Relaxed structures: Pm-3m PdCu3(100) on Fm-3m TiN(100)

5 cells of PdCu3(100) on 8 of TiN(100), with [02-1] along [001]; the film is strained by +3.3% and +3.3% in the plane and −4.6% along its normal. The learned potential PET-MAD placed the film on the substrate, for up to three pairs of terminations. DFT then relaxed up to 6 Å on each side of the interface, with the rest of the substrate held and the rest of the film rigid, and the same atoms of each slab alone.

The interface (60 Cu, 48 N, 20 Pd and 48 Ti atoms), relaxed in r2SCAN+rVV10:
176
Lattice="5.9858 5.9858 0 -5.9858 5.9858 0 0 0 38.4" pbc="T T F"
N -2.991 2.993 6.747
N 0.001 2.993 6.747
N -5.984 5.985 6.747
N -2.992 5.985 6.747
N 0.001 5.985 6.747
N 2.994 5.985 6.747
N -2.992 8.978 6.747
N 0.001 8.978 6.747
Ti -1.496 4.487 6.93
Ti 1.496 4.487 6.93
Ti -4.489 7.48 6.93
Ti -1.496 7.48 6.93
Ti 1.496 7.48 6.93
Ti 4.489 7.48 6.93
Ti -1.496 10.473 6.93
Ti 1.496 10.473 6.93
Ti -0.002 2.991 8.931
Ti 2.991 2.991 8.931
N -1.497 4.488 8.911
N 1.496 4.488 8.911
Ti -2.995 5.984 8.931
Ti -0.002 5.984 8.931
Ti 2.991 5.984 8.931
Ti 5.984 5.984 8.931
N -4.49 7.481 8.911
N -1.497 7.481 8.911
N 1.496 7.481 8.911
N 4.489 7.481 8.911
Ti -0.002 8.977 8.931
Ti 2.991 8.977 8.931
N -1.497 10.473 8.911
N 1.496 10.473 8.911
Ti 1.494 1.496 11.011
N -0.001 2.992 11.04
N 2.992 2.992 11.04
Ti -1.499 4.489 11.011
Ti 1.494 4.489 11.011
Ti 4.487 4.489 11.011
N -2.993 5.984 11.04
N -0.001 5.984 11.04
N 2.992 5.984 11.04
N 5.985 5.984 11.04
Ti -1.499 7.482 11.011
Ti 1.494 7.482 11.011
Ti 4.487 7.482 11.011
N -0.001 8.977 11.04
N 2.992 8.977 11.04
Ti 1.494 10.475 11.011
N 1.495 1.495 13.12
N -4.49 4.489 13.12
N -1.498 4.49 13.12
N 1.495 4.49 13.118
N 4.487 4.488 13.118
N -1.499 7.482 13.12
N 1.496 7.482 13.118
N 4.488 7.481 13.118
Ti -2.993 2.997 13.156
Ti -0.003 2.992 13.155
Ti -5.982 5.986 13.156
Ti -2.992 5.986 13.155
Ti -0.008 5.987 13.155
Ti 2.992 5.987 13.152
Ti -2.994 8.971 13.156
Ti -0.002 8.977 13.155
Ti 1.482 1.496 15.239
Ti -1.484 4.49 15.238
Ti 1.493 4.492 15.227
Ti 4.486 4.487 15.228
Ti -1.499 7.496 15.238
Ti 1.498 7.484 15.227
Ti 4.491 7.479 15.228
Ti 1.494 10.463 15.239
N -2.989 2.995 15.278
N -0.001 2.993 15.283
N 2.986 2.992 15.278
N -2.994 5.985 15.283
N -0.003 5.991 15.278
N 2.991 5.986 15.269
N -0.001 8.979 15.284
N 0.001 11.967 15.279
Ti -2.968 2.999 17.298
Ti -0.003 2.994 17.344
Ti 2.963 2.987 17.299
Ti -2.992 5.985 17.318
Ti -0.006 6.013 17.298
Ti 2.992 5.987 17.297
Ti -0.001 8.978 17.344
Ti 0.006 11.945 17.3
N -4.468 4.472 17.391
N -1.48 4.512 17.39
N 1.499 4.488 17.362
N 4.49 4.493 17.362
N -4.508 7.46 17.391
N -1.52 7.5 17.39
N 1.494 7.479 17.363
N 4.484 7.484 17.364
Cu 1.804 4.544 19.336
Cu 4.433 4.795 19.335
Cu 1.543 7.169 19.34
Cu 4.179 7.434 19.339
Cu -3.874 4.296 19.428
Cu -1.29 5.106 19.43
Cu -4.68 6.88 19.423
Cu -2.099 7.686 19.425
Cu 0.002 2.995 19.898
Cu 0.006 8.985 19.898
Cu -2.99 5.992 21.149
Pd 2.996 5.988 21.142
Pd 1.981 2.473 21.228
Pd -1.973 3.526 21.23
Pd -0.524 7.009 21.231
Pd 0.529 10.964 21.227
Cu -0.587 1.204 21.403
Cu 0.591 4.793 21.402
Cu 1.8 8.394 21.4
Cu -1.789 9.572 21.405
Cu 0.004 2.999 22.975
Cu 2.408 4.228 23.037
Cu -3.634 4.26 23.006
Cu -1.257 5.348 23.008
Cu 4.76 5.403 23.037
Cu -4.722 6.636 23.007
Cu 1.234 6.58 23.037
Cu -2.346 7.724 23.008
Cu 3.584 7.754 23.037
Cu 0.006 8.985 22.975
Cu -0.595 1.203 24.747
Pd 1.8 2.4 24.747
Pd -1.792 3.597 24.747
Cu 0.602 4.794 24.747
Cu -2.989 5.992 24.747
Pd 2.997 5.992 24.747
Pd -0.595 7.189 24.747
Cu 1.799 8.386 24.747
Cu -1.792 9.583 24.747
Pd 0.602 10.78 24.747
Cu 0.004 2.999 26.495
Cu -3.588 4.196 26.495
Cu 2.398 4.196 26.495
Cu -1.193 5.393 26.495
Cu 4.792 5.393 26.495
Cu -4.785 6.59 26.495
Cu 1.201 6.59 26.495
Cu -2.391 7.787 26.495
Cu 3.595 7.787 26.495
Cu 0.004 8.985 26.495
Cu -0.596 1.204 28.217
Pd 1.8 2.4 28.217
Pd -1.791 3.597 28.217
Cu 0.601 4.795 28.217
Cu -2.991 5.992 28.217
Pd 2.997 5.992 28.217
Pd -0.594 7.189 28.217
Cu 1.798 8.387 28.217
Cu -1.793 9.584 28.217
Pd 0.603 10.78 28.217
Cu 0.003 3.003 29.96
Cu -3.588 4.201 29.96
Cu 2.393 4.198 29.96
Cu -1.198 5.395 29.96
Cu 4.792 5.398 29.96
Cu -4.79 6.592 29.96
Cu 1.201 6.595 29.96
Cu -2.391 7.792 29.96
Cu 3.59 7.789 29.96
Cu -0.001 8.986 29.96
Cu -0.599 1.206 31.556
Cu 0.598 4.798 31.556
Cu -2.993 5.995 31.556
Cu 1.795 8.389 31.556
Cu -1.796 9.587 31.556
Pd 1.797 2.403 31.713
Pd -1.795 3.6 31.713
Pd 2.994 5.994 31.713
Pd -0.598 7.191 31.713
Pd 0.599 10.783 31.713

The strained slab of Pm-3m PdCu3(100) alone (60 Cu and 20 Pd atoms), relaxed in r2SCAN+rVV10:
80
Lattice="5.9858 5.9858 0 -5.9858 5.9858 0 0 0 25.6" pbc="T T F"
Cu 0.002 2.995 6.745
Cu -3.585 4.199 6.745
Cu 2.398 4.2 6.745
Cu -1.193 5.397 6.745
Cu 4.796 5.398 6.745
Cu -4.79 6.596 6.747
Cu 1.203 6.592 6.745
Cu -2.389 7.79 6.745
Cu 3.605 7.79 6.747
Cu 0.001 8.991 6.746
Cu -0.592 1.208 8.428
Pd 1.802 2.404 8.429
Pd -1.789 3.601 8.429
Cu 0.605 4.797 8.421
Cu -2.988 5.995 8.422
Pd 3 5.995 8.428
Pd -0.592 7.193 8.429
Cu 1.803 8.389 8.416
Cu -1.791 9.586 8.424
Pd 0.606 10.784 8.429
Cu 0.008 3.004 10.169
Cu -3.584 4.202 10.17
Cu 2.4 4.201 10.169
Cu -1.191 5.397 10.168
Cu 4.796 5.397 10.169
Cu -4.779 6.594 10.17
Cu 1.205 6.593 10.169
Cu -2.387 7.792 10.17
Cu 3.595 7.793 10.17
Cu 0.009 8.988 10.168
Cu -0.59 1.207 11.89
Pd 1.804 2.405 11.89
Pd -1.787 3.602 11.89
Cu 0.607 4.799 11.89
Cu -2.984 5.996 11.89
Pd 3.001 5.996 11.89
Pd -0.59 7.193 11.89
Cu 1.804 8.39 11.89
Cu -1.787 9.588 11.89
Pd 0.607 10.785 11.89
Cu 0.008 3.003 13.637
Cu -3.583 4.2 13.637
Cu 2.403 4.2 13.637
Cu -1.189 5.397 13.637
Cu 4.797 5.397 13.637
Cu -4.78 6.595 13.637
Cu 1.206 6.595 13.637
Cu -2.386 7.792 13.637
Cu 3.6 7.792 13.637
Cu 0.008 8.989 13.637
Cu -0.592 1.208 15.359
Pd 1.805 2.404 15.36
Pd -1.787 3.602 15.36
Cu 0.606 4.8 15.359
Cu -2.986 5.997 15.359
Pd 3.002 5.996 15.36
Pd -0.59 7.193 15.36
Cu 1.803 8.391 15.359
Cu -1.789 9.588 15.359
Pd 0.608 10.785 15.36
Cu 0.008 3.008 17.102
Cu -3.583 4.205 17.102
Cu 2.398 4.202 17.102
Cu -1.193 5.399 17.102
Cu 4.797 5.402 17.102
Cu -4.785 6.596 17.102
Cu 1.205 6.599 17.102
Cu -2.386 7.796 17.102
Cu 3.595 7.793 17.102
Cu 0.004 8.991 17.102
Cu -0.594 1.211 18.698
Cu 0.603 4.802 18.698
Cu -2.989 6 18.698
Cu 1.8 8.394 18.698
Cu -1.791 9.591 18.698
Pd 1.801 2.407 18.855
Pd -1.79 3.604 18.855
Pd 2.999 5.998 18.855
Pd -0.593 7.196 18.855
Pd 0.604 10.787 18.855

The interface (60 Cu, 48 N, 20 Pd and 48 Ti atoms), relaxed in r2SCAN+rVV10:
176
Lattice="5.9858 5.9858 0 -5.9858 5.9858 0 0 0 38.4" pbc="T T F"
N -2.991 2.993 6.709
N 0.001 2.993 6.709
N -5.984 5.985 6.709
N -2.992 5.985 6.709
N 0.001 5.985 6.709
N 2.994 5.985 6.709
N -2.992 8.978 6.709
N 0.001 8.978 6.709
Ti -1.496 4.487 6.892
Ti 1.496 4.487 6.892
Ti -4.489 7.48 6.892
Ti -1.496 7.48 6.892
Ti 1.496 7.48 6.892
Ti 4.489 7.48 6.892
Ti -1.496 10.473 6.892
Ti 1.496 10.473 6.892
Ti -0.002 2.991 8.893
Ti 2.991 2.991 8.893
N -1.497 4.488 8.872
N 1.496 4.488 8.872
Ti -2.995 5.984 8.893
Ti -0.002 5.984 8.893
Ti 2.991 5.984 8.893
Ti 5.984 5.984 8.893
N -4.49 7.481 8.872
N -1.497 7.481 8.872
N 1.496 7.481 8.872
N 4.489 7.481 8.872
Ti -0.002 8.977 8.893
Ti 2.991 8.977 8.893
N -1.497 10.473 8.872
N 1.496 10.473 8.872
Ti 1.494 1.496 10.973
N -0.001 2.992 11.002
N 2.992 2.992 11.002
Ti -1.499 4.489 10.973
Ti 1.494 4.489 10.973
Ti 4.487 4.489 10.973
N -2.993 5.984 11.002
N -0.001 5.984 11.002
N 2.992 5.984 11.002
N 5.985 5.984 11.002
Ti -1.499 7.482 10.973
Ti 1.494 7.482 10.973
Ti 4.487 7.482 10.973
N -0.001 8.977 11.002
N 2.992 8.977 11.002
Ti 1.494 10.475 10.973
N 1.494 1.494 13.092
Ti -2.992 2.994 13.132
Ti -0.006 2.993 13.132
Ti 2.99 3.009 13.134
N -4.491 4.491 13.091
N -1.497 4.491 13.071
N 1.495 4.491 13.084
N 4.487 4.49 13.073
Ti -2.986 5.993 13.13
Ti 0.007 5.977 13.126
Ti 2.984 5.99 13.126
Ti 5.976 5.975 13.13
N -1.497 7.48 13.074
N 1.494 7.479 13.086
N 4.487 7.479 13.072
Ti -0.002 8.963 13.134
Ti -1.492 1.496 15.202
Ti -1.508 4.489 15.202
Ti 1.489 4.479 15.212
Ti -4.488 7.479 15.214
Ti -1.503 7.487 15.205
Ti 1.501 7.491 15.213
Ti -1.495 10.468 15.205
Ti 1.493 10.476 15.215
N -0.001 2.99 15.271
N 2.986 2.994 15.276
N -2.996 5.99 15.268
N 0 5.984 15.262
N 2.988 5.987 15.262
N 0.002 8.975 15.276
N 2.989 8.979 15.273
N -0.001 11.967 15.268
Ti -0.007 2.941 17.331
Ti -2.996 3.044 17.335
Ti 2.998 3.057 17.34
N -1.505 4.499 17.271
N 4.485 4.486 17.276
Ti -2.966 6.028 17.332
N -4.489 7.48 17.342
N -1.496 7.484 17.282
N 4.494 7.471 17.276
Ti -0.019 8.914 17.339
N 1.491 10.476 17.344
Ti -0.024 11.928 17.33
N 1.471 4.482 17.36
Ti -0.004 5.924 17.352
Ti 3.002 6.043 17.353
N 1.518 7.487 17.364
Pd -4.003 7.678 19.515
Pd 0.955 10.253 19.521
Cu 0.94 4.227 19.587
Cu 1.994 7.713 19.562
Pd -1.521 2.976 19.663
Pd -0.411 6.596 19.749
Pd 3.342 5.34 19.752
Cu -1.523 8.962 19.809
Cu -0.371 0.607 19.932
Cu -2.68 5.345 19.933
Cu 0.317 2.44 21.409
Cu -3.363 3.509 21.406
Cu 2.605 3.514 21.385
Cu -0.824 4.725 21.408
Cu 1.467 5.975 21.374
Cu -2.222 7.221 21.429
Cu 3.756 7.214 21.405
Cu 0.336 8.422 21.38
Cu -0.827 10.703 21.427
Cu -4.518 5.973 21.459
Cu -0.349 0.593 23.13
Pd -1.524 2.976 23.15
Cu -2.701 5.359 23.129
Pd 3.271 5.353 23.115
Pd -0.335 6.586 23.116
Cu -1.523 8.962 23.149
Cu 0.88 4.19 23.187
Pd -3.938 7.769 23.19
Cu 2.057 7.75 23.189
Pd 0.89 10.155 23.187
Cu 0.271 2.378 24.89
Cu -3.32 3.575 24.89
Cu 2.666 3.575 24.89
Cu -0.926 4.772 24.89
Cu -4.517 5.969 24.89
Cu 1.468 5.969 24.89
Cu -2.123 7.167 24.89
Cu 3.863 7.167 24.89
Cu 0.271 8.364 24.89
Cu -0.926 10.758 24.89
Cu -0.327 0.582 26.638
Pd -1.525 2.977 26.638
Cu 0.87 4.174 26.638
Cu -2.722 5.371 26.638
Pd 3.264 5.371 26.638
Pd -0.327 6.568 26.638
Pd -3.919 7.765 26.638
Cu 2.067 7.765 26.638
Cu -1.525 8.962 26.638
Pd 0.87 10.159 26.638
Cu 0.27 2.376 28.36
Cu -3.322 3.573 28.36
Cu 2.664 3.576 28.359
Cu -0.927 4.773 28.359
Cu -4.519 5.97 28.359
Cu 1.467 5.968 28.36
Cu -2.125 7.165 28.36
Cu 3.861 7.167 28.359
Cu 0.27 8.364 28.359
Cu -0.928 10.756 28.36
Cu -0.331 0.582 30.102
Pd -1.527 2.977 30.103
Cu 0.867 4.173 30.102
Cu -2.725 5.371 30.102
Pd 3.262 5.371 30.103
Pd -0.33 6.568 30.103
Pd -3.921 7.766 30.103
Cu 2.064 7.765 30.102
Cu -1.528 8.962 30.102
Pd 0.867 10.16 30.103
Cu 0.268 2.378 31.783
Cu -3.324 3.575 31.783
Cu 2.661 3.576 31.783
Cu -0.931 4.773 31.783
Cu -4.522 5.971 31.783
Cu 1.465 5.97 31.783
Cu -2.127 7.167 31.783
Cu 3.858 7.168 31.783
Cu 0.267 8.365 31.783
Cu -0.93 10.758 31.783

The strained slab of Pm-3m PdCu3(100) alone (60 Cu and 20 Pd atoms), relaxed in r2SCAN+rVV10:
80
Lattice="5.9858 5.9858 0 -5.9858 5.9858 0 0 0 25.6" pbc="T T F"
Pd -1.525 2.975 6.757
Pd 3.264 5.369 6.756
Pd -0.328 6.566 6.756
Pd -3.919 7.764 6.758
Pd 0.869 10.157 6.758
Cu -0.328 0.58 6.888
Cu 0.87 4.172 6.885
Cu -2.722 5.368 6.888
Cu 2.066 7.763 6.885
Cu -1.525 8.96 6.886
Cu 0.271 2.377 8.488
Cu -3.321 3.571 8.488
Cu 2.666 3.575 8.488
Cu -0.925 4.77 8.488
Cu -4.518 5.968 8.488
Cu 1.468 5.967 8.488
Cu -2.122 7.165 8.488
Cu 3.861 7.165 8.488
Cu 0.271 8.361 8.488
Cu -0.927 10.756 8.488
Cu -0.327 0.58 10.23
Pd -1.524 2.974 10.236
Cu 0.87 4.171 10.232
Cu -2.721 5.368 10.23
Pd 3.264 5.369 10.236
Pd -0.327 6.565 10.236
Pd -3.918 7.763 10.235
Cu 2.067 7.763 10.232
Cu -1.524 8.96 10.231
Pd 0.87 10.157 10.235
Cu 0.272 2.376 11.962
Cu -3.32 3.573 11.962
Cu 2.666 3.573 11.962
Cu -0.925 4.77 11.962
Cu -4.517 5.967 11.962
Cu 1.469 5.967 11.962
Cu -2.123 7.164 11.962
Cu 3.863 7.164 11.962
Cu 0.272 8.361 11.962
Cu -0.925 10.756 11.962
Cu -0.327 0.58 13.709
Pd -1.524 2.974 13.709
Cu 0.87 4.171 13.709
Cu -2.721 5.369 13.709
Pd 3.265 5.369 13.709
Pd -0.327 6.566 13.709
Pd -3.918 7.763 13.709
Cu 2.067 7.763 13.709
Cu -1.524 8.96 13.709
Pd 0.87 10.157 13.709
Cu 0.27 2.374 15.431
Cu -3.321 3.571 15.431
Cu 2.665 3.574 15.431
Cu -0.927 4.771 15.431
Cu -4.518 5.968 15.431
Cu 1.467 5.965 15.431
Cu -2.124 7.162 15.431
Cu 3.862 7.165 15.431
Cu 0.27 8.362 15.431
Cu -0.927 10.754 15.431
Cu -0.33 0.58 17.173
Pd -1.526 2.975 17.174
Cu 0.867 4.171 17.173
Cu -2.724 5.368 17.173
Pd 3.262 5.369 17.174
Pd -0.329 6.566 17.174
Pd -3.921 7.763 17.174
Cu 2.064 7.763 17.173
Cu -1.527 8.96 17.173
Pd 0.868 10.158 17.174
Cu 0.268 2.376 18.854
Cu -3.323 3.573 18.854
Cu 2.661 3.574 18.854
Cu -0.93 4.771 18.854
Cu -4.521 5.968 18.854
Cu 1.465 5.967 18.854
Cu -2.126 7.164 18.854
Cu 3.859 7.165 18.854
Cu 0.267 8.363 18.854
Cu -0.929 10.756 18.854
